Relaxed structures: P42/mnm SnO2(100) on Fm-3m BaO(100)

5 cells of SnO2(100) on 5 of BaO(100), with [011] along [001]; the film is strained by +4.0% and −4.0% in the plane and +0.3% along its normal. The learned potential PET-MAD placed the film on the substrate, for up to three pairs of terminations. DFT then relaxed up to 6 Å on each side of the interface, with the rest of the substrate held and the rest of the film rigid, and the same atoms of each slab alone.

The interface (35 Ba, 115 O and 40 Sn atoms), relaxed in r2SCAN+rVV10:
190
Lattice="3.9007 3.9007 0 -11.702 7.8013 0 0 0 51.2" pbc="T T F"
Ba -3.901 3.9 6.521
Ba -0.001 3.899 6.521
Ba 3.9 3.899 6.521
Ba -7.802 7.8 6.521
Ba -3.901 7.8 6.521
O -1.955 1.942 6.659
O -5.856 5.843 6.659
O -1.955 5.843 6.659
O -9.757 9.743 6.659
O -5.856 9.743 6.659
O -3.908 3.905 9.193
O -0.007 3.905 9.193
O 3.893 3.905 9.193
O -7.809 7.806 9.193
O -3.908 7.806 9.193
Ba -1.947 1.954 9.251
Ba 1.953 1.954 9.251
Ba -5.848 5.855 9.251
Ba -1.947 5.855 9.251
Ba -5.848 9.755 9.251
Ba 0 0 12.031
O -1.95 1.95 12.031
O 1.95 1.95 12.031
Ba -3.901 3.901 12.031
Ba 0 3.901 12.031
O -5.851 5.851 12.031
O -1.95 5.851 12.031
Ba -7.801 7.801 12.031
Ba -3.901 7.801 12.031
O -5.851 9.752 12.031
O 0 0 14.789
Ba -1.95 1.95 14.789
Ba 1.95 1.95 14.789
O -3.901 3.901 14.789
O 0 3.901 14.789
Ba -5.851 5.851 14.789
Ba -1.95 5.851 14.789
O -7.801 7.801 14.789
O -3.901 7.801 14.789
Ba -5.851 9.752 14.789
Ba 0 0 17.547
O -1.95 1.95 17.547
O 1.95 1.95 17.547
Ba -3.901 3.901 17.547
Ba 0 3.901 17.547
O -5.851 5.851 17.547
O -1.95 5.851 17.547
Ba -7.801 7.801 17.547
Ba -3.901 7.801 17.547
O -5.851 9.752 17.547
O -3.893 3.915 20.348
O 0.018 3.932 20.349
Ba -5.864 5.845 20.315
Ba -1.932 5.851 20.328
O -7.823 7.795 20.346
O -3.921 7.791 20.326
Ba -5.883 9.759 20.35
O -0.001 0.02 20.367
Ba -1.932 1.969 20.384
Ba 1.94 1.973 20.39
O -5.888 5.795 22.834
O -1.956 5.904 22.843
O 1.922 2.042 22.939
O -1.971 2.107 22.932
O -5.891 9.707 22.89
Ba -3.913 7.77 23.105
Ba -3.91 3.953 23.173
Ba -0.006 3.991 23.235
Ba -7.817 7.743 23.173
Ba -11.691 7.805 23.258
O -0.407 5.555 25.71
O -3.597 6.388 25.715
O 2.728 4.673 25.81
O -6.721 7.179 25.771
O -9.797 7.883 25.8
Sn -2.625 1.818 26.822
Sn -1.88 6.505 26.807
Sn 0.489 1.051 26.906
Sn -5.022 7.306 26.874
Sn -8.13 8.091 26.925
O -0.86 2.559 27.639
O -4.004 3.314 27.641
O -3.235 7.985 27.685
O -6.349 8.77 27.732
O -9.45 9.566 27.714
O -2.054 5.168 28.313
O -5.182 5.94 28.34
O 1.082 4.407 28.351
O -8.297 6.725 28.382
O -7.499 11.42 28.398
Sn -0.686 3.843 29.247
Sn -3.807 4.602 29.243
Sn 2.433 3.064 29.284
Sn -6.927 5.375 29.271
Sn -6.148 10.065 29.298
O 0.666 2.504 30.132
O -2.44 3.281 30.124
O -5.558 4.061 30.14
O -4.782 8.745 30.158
O -7.915 9.527 30.156
O 2.627 4.473 30.739
O -0.491 5.254 30.719
O -3.608 6.03 30.713
O -6.731 6.809 30.726
O -9.854 7.59 30.742
Sn 0.476 1.099 31.644
Sn -2.645 1.879 31.644
Sn -1.864 6.56 31.644
Sn -4.985 7.34 31.644
Sn -8.105 8.12 31.644
O -0.901 2.405 32.56
O -4.021 3.185 32.56
O -3.241 7.866 32.56
O -6.362 8.646 32.56
O -9.482 9.426 32.56
O 1.047 4.356 33.114
O -2.074 5.136 33.114
O -5.194 5.916 33.114
O -8.315 6.696 33.114
O -7.535 11.377 33.114
Sn 2.424 3.05 34.029
Sn -0.696 3.83 34.029
Sn -3.817 4.61 34.029
Sn -6.937 5.39 34.029
Sn -6.157 10.071 34.029
O 0.68 2.523 34.943
O -2.441 3.303 34.943
O -5.561 4.083 34.943
O -4.781 8.764 34.943
O -7.902 9.544 34.943
O 2.633 4.473 35.499
O -0.488 5.253 35.499
O -3.608 6.033 35.499
O -6.729 6.813 35.499
O -9.849 7.593 35.499
Sn 0.476 1.099 36.413
Sn -2.645 1.879 36.413
Sn -1.864 6.56 36.413
Sn -4.985 7.34 36.413
Sn -8.105 8.12 36.413
O -0.901 2.405 37.328
O -4.021 3.185 37.328
O -3.241 7.866 37.328
O -6.362 8.646 37.328
O -9.482 9.426 37.328
O 1.047 4.356 37.882
O -2.074 5.136 37.882
O -5.194 5.916 37.882
O -8.315 6.696 37.882
O -7.535 11.377 37.882
Sn 2.424 3.05 38.798
Sn -0.696 3.83 38.798
Sn -3.817 4.61 38.798
Sn -6.937 5.39 38.798
Sn -6.157 10.071 38.798
O 0.675 2.516 39.693
O -2.445 3.296 39.693
O -5.566 4.076 39.693
O -4.786 8.757 39.693
O -7.906 9.537 39.693
O 2.623 4.461 40.286
O -0.498 5.241 40.286
O -3.618 6.021 40.286
O -6.739 6.801 40.286
O -9.859 7.582 40.286
Sn 0.477 1.106 41.175
Sn -2.643 1.886 41.175
Sn -1.863 6.567 41.175
Sn -4.983 7.347 41.175
Sn -8.104 8.127 41.175
O -0.879 2.463 42.04
O -3.999 3.243 42.04
O -3.219 7.924 42.04
O -6.34 8.704 42.04
O -9.46 9.484 42.04
O 1.068 4.497 42.743
O -2.052 5.277 42.743
O -5.173 6.057 42.743
O -8.293 6.838 42.743
O -11.414 7.618 42.743
Sn 2.423 2.994 43.579
Sn -0.697 3.774 43.579
Sn -3.818 4.554 43.579
Sn -6.938 5.334 43.579
Sn -6.158 10.015 43.579
O 0.731 2.79 44.602
O -2.389 3.57 44.602
O -5.51 4.351 44.602
O -4.73 9.031 44.602
O -7.85 9.811 44.602

The strained slab of P42/mnm SnO2(100) alone (80 O and 40 Sn atoms), relaxed in r2SCAN+rVV10:
120
Lattice="3.9007 3.9007 0 -11.702 7.8013 0 0 0 32" pbc="T T F"
O -1.219 0.821 6.63
O -0.439 5.502 6.63
O -3.56 6.281 6.63
O -6.68 7.061 6.631
O -9.801 7.842 6.631
Sn 0.473 1.035 7.648
Sn -2.648 1.815 7.647
Sn -1.868 6.495 7.648
Sn -4.988 7.275 7.648
Sn -8.109 8.056 7.648
O -0.894 2.548 8.484
O -4.015 3.328 8.484
O -3.234 8.009 8.484
O -6.355 8.789 8.484
O -9.475 9.569 8.484
O 1.06 4.415 9.185
O -2.06 5.194 9.186
O -5.182 5.974 9.186
O -8.303 6.755 9.185
O -7.522 11.436 9.185
Sn 2.415 3.055 10.05
Sn -0.705 3.835 10.05
Sn -3.826 4.615 10.05
Sn -6.947 5.395 10.05
Sn -6.167 10.076 10.05
O 0.662 2.511 10.942
O -2.458 3.291 10.941
O -5.58 4.071 10.941
O -4.801 8.752 10.941
O -7.921 9.532 10.941
O 2.616 4.463 11.53
O -0.505 5.243 11.531
O -3.625 6.024 11.53
O -6.746 6.804 11.53
O -9.866 7.584 11.53
Sn 0.464 1.099 12.424
Sn -2.656 1.879 12.424
Sn -1.876 6.56 12.424
Sn -4.997 7.34 12.424
Sn -8.117 8.12 12.424
O -0.912 2.405 13.339
O -4.033 3.185 13.339
O -3.253 7.866 13.339
O -6.373 8.646 13.339
O -9.494 9.426 13.339
O 1.035 4.356 13.893
O -2.085 5.136 13.893
O -5.206 5.916 13.893
O -8.326 6.696 13.893
O -7.546 11.377 13.893
Sn 2.413 3.05 14.809
Sn -0.708 3.83 14.809
Sn -3.829 4.61 14.809
Sn -6.949 5.39 14.809
Sn -6.169 10.071 14.809
O 0.668 2.523 15.723
O -2.452 3.304 15.723
O -5.573 4.084 15.723
O -4.793 8.764 15.723
O -7.913 9.544 15.723
O 2.621 4.473 16.279
O -0.499 5.253 16.279
O -3.62 6.033 16.279
O -6.74 6.813 16.279
O -9.861 7.593 16.279
Sn 0.464 1.099 17.192
Sn -2.656 1.879 17.192
Sn -1.876 6.56 17.192
Sn -4.997 7.34 17.192
Sn -8.117 8.12 17.192
O -0.912 2.405 18.108
O -4.033 3.185 18.108
O -3.253 7.866 18.108
O -6.373 8.646 18.108
O -9.494 9.426 18.108
O 1.035 4.356 18.662
O -2.085 5.136 18.662
O -5.206 5.916 18.662
O -8.326 6.696 18.662
O -7.546 11.377 18.662
Sn 2.413 3.05 19.577
Sn -0.708 3.83 19.577
Sn -3.829 4.61 19.577
Sn -6.949 5.39 19.577
Sn -6.169 10.071 19.577
O 0.663 2.516 20.473
O -2.457 3.296 20.473
O -5.578 4.076 20.473
O -4.798 8.757 20.473
O -7.918 9.537 20.473
O 2.611 4.461 21.066
O -0.509 5.241 21.066
O -3.63 6.021 21.066
O -6.75 6.801 21.066
O -9.871 7.582 21.066
Sn 0.466 1.106 21.954
Sn -2.655 1.886 21.954
Sn -1.875 6.567 21.954
Sn -4.995 7.347 21.954
Sn -8.116 8.127 21.954
O -0.891 2.463 22.819
O -4.011 3.243 22.819
O -3.231 7.924 22.819
O -6.351 8.704 22.819
O -9.472 9.484 22.819
O 1.057 4.497 23.523
O -2.064 5.277 23.523
O -5.185 6.057 23.523
O -8.305 6.838 23.523
O -11.426 7.618 23.523
Sn 2.412 2.994 24.359
Sn -0.709 3.774 24.359
Sn -3.829 4.554 24.359
Sn -6.95 5.334 24.359
Sn -6.17 10.015 24.359
O 0.72 2.79 25.382
O -2.401 3.57 25.382
O -5.522 4.351 25.382
O -4.741 9.031 25.382
O -7.862 9.812 25.382
